Relaxed structures: Ta4Nb5

In Ta4Nb5, every Ta atom was replaced by Ti, Zr or W. Each began in the structure of Ta4Nb5, and the atoms and the lattice relaxed within its symmetry.

Ta4Nb5 (P-3m1), relaxed in SG4 (VASP):
{"group": "P-3m1", "cell": {"a": 4.64, "c": 8.5}, "sites": [["Nb", "1a", 0, 0, 0], ["Nb", "2d", "1/3", "2/3", 0.4485], ["Nb", "2d", "1/3", "2/3", 0.7795], ["Ta", "2c", 0, 0, 0.3318], ["Ta", "2d", "1/3", "2/3", 0.1137]]}

Ta4Nb5 (P-3m1), relaxed in r2SCAN+SOC (our DFT code):
{"group": "P-3m1", "cell": {"a": 4.68, "c": 8.542}, "sites": [["Nb", "1a", 0, 0, 0], ["Nb", "2d", "1/3", "2/3", 0.4494], ["Nb", "2d", "1/3", "2/3", 0.7803], ["Ta", "2c", 0, 0, 0.3315], ["Ta", "2d", "1/3", "2/3", 0.1149]]}

Ti4Nb5 (P-3m1), relaxed in PBEsol (our DFT code):
{"group": "P-3m1", "cell": {"a": 4.573, "c": 8.414}, "sites": [["Nb", "1a", 0, 0, 0], ["Nb", "2d", "1/3", "2/3", 0.4551], ["Nb", "2d", "1/3", "2/3", 0.7873], ["Ti", "2c", 0, 0, 0.3316], ["Ti", "2d", "1/3", "2/3", 0.1184]]}

Ti4Nb5 (P-3m1), relaxed in SG4 (VASP):
{"group": "P-3m1", "cell": {"a": 4.579, "c": 8.406}, "sites": [["Nb", "1a", 0, 0, 0], ["Nb", "2d", "1/3", "2/3", 0.4552], ["Nb", "2d", "1/3", "2/3", 0.7873], ["Ti", "2c", 0, 0, 0.3318], ["Ti", "2d", "1/3", "2/3", 0.1184]]}

Ti4Nb5 (P-3m1), relaxed in r2SCAN+SOC (our DFT code):
{"group": "P-3m1", "cell": {"a": 4.625, "c": 8.497}, "sites": [["Nb", "1a", 0, 0, 0], ["Nb", "2d", "1/3", "2/3", 0.4585], ["Nb", "2d", "1/3", "2/3", 0.7909], ["Ti", "2c", 0, 0, 0.3311], ["Ti", "2d", "1/3", "2/3", 0.1237]]}

Ti4Nb5 (P-3m1), relaxed in HSE06 (our DFT code):
{"group": "P-3m1", "cell": {"a": 4.619, "c": 8.474}, "sites": [["Nb", "1a", 0, 0, 0], ["Nb", "2d", "1/3", "2/3", 0.4608], ["Nb", "2d", "1/3", "2/3", 0.7963], ["Ti", "2c", 0, 0, 0.3293], ["Ti", "2d", "1/3", "2/3", 0.134]]}

Zr4Nb5 (P-3m1), relaxed in PBEsol (our DFT code):
{"group": "P-3m1", "cell": {"a": 4.956, "c": 8.184}, "sites": [["Nb", "1a", 0, 0, 0], ["Nb", "2d", "1/3", "2/3", 0.4564], ["Nb", "2d", "1/3", "2/3", 0.7663], ["Zr", "2c", 0, 0, 0.3281], ["Zr", "2d", "1/3", "2/3", 0.1099]]}

Zr4Nb5 (P-3m1), relaxed in SG4 (VASP):
{"group": "P-3m1", "cell": {"a": 4.953, "c": 8.212}, "sites": [["Nb", "1a", 0, 0, 0], ["Nb", "2d", "1/3", "2/3", 0.4562], ["Nb", "2d", "1/3", "2/3", 0.7661], ["Zr", "2c", 0, 0, 0.3282], ["Zr", "2d", "1/3", "2/3", 0.1098]]}

Zr4Nb5 (P-3m1), relaxed in r2SCAN+SOC (our DFT code):
{"group": "P-3m1", "cell": {"a": 5.048, "c": 8.195}, "sites": [["Nb", "1a", 0, 0, 0], ["Nb", "2d", "1/3", "2/3", 0.4568], ["Nb", "2d", "1/3", "2/3", 0.7643], ["Zr", "2c", 0, 0, 0.3267], ["Zr", "2d", "1/3", "2/3", 0.1092]]}

Zr4Nb5 (P-3m1), relaxed in HSE06 (our DFT code):
{"group": "P-3m1", "cell": {"a": 5.1, "c": 8.009}, "sites": [["Nb", "1a", 0, 0, 0], ["Nb", "2d", "1/3", "2/3", 0.4576], ["Nb", "2d", "1/3", "2/3", 0.7642], ["Zr", "2c", 0, 0, 0.326], ["Zr", "2d", "1/3", "2/3", 0.1089]]}

W4Nb5 (P-3m1), relaxed in PBEsol (our DFT code):
{"group": "P-3m1", "cell": {"a": 4.55, "c": 8.316}, "sites": [["Nb", "1a", 0, 0, 0], ["Nb", "2d", "1/3", "2/3", 0.4399], ["Nb", "2d", "1/3", "2/3", 0.7815], ["W", "2c", 0, 0, 0.3363], ["W", "2d", "1/3", "2/3", 0.1116]]}

W4Nb5 (P-3m1), relaxed in SG4 (VASP):
{"group": "P-3m1", "cell": {"a": 4.554, "c": 8.317}, "sites": [["Nb", "1a", 0, 0, 0], ["Nb", "2d", "1/3", "2/3", 0.4401], ["Nb", "2d", "1/3", "2/3", 0.7813], ["W", "2c", 0, 0, 0.3362], ["W", "2d", "1/3", "2/3", 0.1116]]}

W4Nb5 (P-3m1), relaxed in r2SCAN+SOC (our DFT code):
{"group": "P-3m1", "cell": {"a": 4.587, "c": 8.367}, "sites": [["Nb", "1a", 0, 0, 0], ["Nb", "2d", "1/3", "2/3", 0.4392], ["Nb", "2d", "1/3", "2/3", 0.7819], ["W", "2c", 0, 0, 0.3368], ["W", "2d", "1/3", "2/3", 0.1116]]}

W4Nb5 (P-3m1), relaxed in HSE06 (our DFT code):
{"group": "P-3m1", "cell": {"a": 4.58, "c": 8.313}, "sites": [["Nb", "1a", 0, 0, 0], ["Nb", "2d", "1/3", "2/3", 0.4384], ["Nb", "2d", "1/3", "2/3", 0.7821], ["W", "2c", 0, 0, 0.3374], ["W", "2d", "1/3", "2/3", 0.1118]]}

Zr4Nb5 (P-3m1), held on the lattice of Ta4Nb5, relaxed in r2SCAN (our DFT code):
{"group": "P-3m1", "cell": {"a": 4.677, "c": 8.558}, "sites": [["Nb", "1a", 0, 0, 0], ["Nb", "2d", "1/3", "2/3", 0.4604], ["Nb", "2d", "1/3", "2/3", 0.7776], ["Zr", "2c", 0, 0, 0.3325], ["Zr", "2d", "1/3", "2/3", 0.1158]]}

Zr4Nb5 (P-3m1), held on the lattice of Ta4Nb5, relaxed in PBEsol (our DFT code):
{"group": "P-3m1", "cell": {"a": 4.639, "c": 8.487}, "sites": [["Nb", "1a", 0, 0, 0], ["Nb", "2d", "1/3", "2/3", 0.4569], ["Nb", "2d", "1/3", "2/3", 0.7749], ["Zr", "2c", 0, 0, 0.3322], ["Zr", "2d", "1/3", "2/3", 0.1147]]}

Zr4Nb5 (P-3m1), held on the lattice of Ta4Nb5, relaxed in SG4 (VASP):
{"group": "P-3m1", "cell": {"a": 4.64, "c": 8.5}, "sites": [["Nb", "1a", 0, 0, 0], ["Nb", "2d", "1/3", "2/3", 0.457], ["Nb", "2d", "1/3", "2/3", 0.7755], ["Zr", "2c", 0, 0, 0.3324], ["Zr", "2d", "1/3", "2/3", 0.1148]]}

Zr4Nb5 (P-3m1), held on the lattice of Ta4Nb5, relaxed in r2SCAN+SOC (our DFT code):
{"group": "P-3m1", "cell": {"a": 4.68, "c": 8.542}, "sites": [["Nb", "1a", 0, 0, 0], ["Nb", "2d", "1/3", "2/3", 0.461], ["Nb", "2d", "1/3", "2/3", 0.778], ["Zr", "2c", 0, 0, 0.3326], ["Zr", "2d", "1/3", "2/3", 0.1158]]}

Zr4Nb5 (P-3m1), held on the lattice of Ta4Nb5, relaxed in HSE06 (our DFT code):
{"group": "P-3m1", "cell": {"a": 4.675, "c": 8.526}, "sites": [["Nb", "1a", 0, 0, 0], ["Nb", "2d", "1/3", "2/3", 0.4687], ["Nb", "2d", "1/3", "2/3", 0.7844], ["Zr", "2c", 0, 0, 0.3332], ["Zr", "2d", "1/3", "2/3", 0.1177]]}
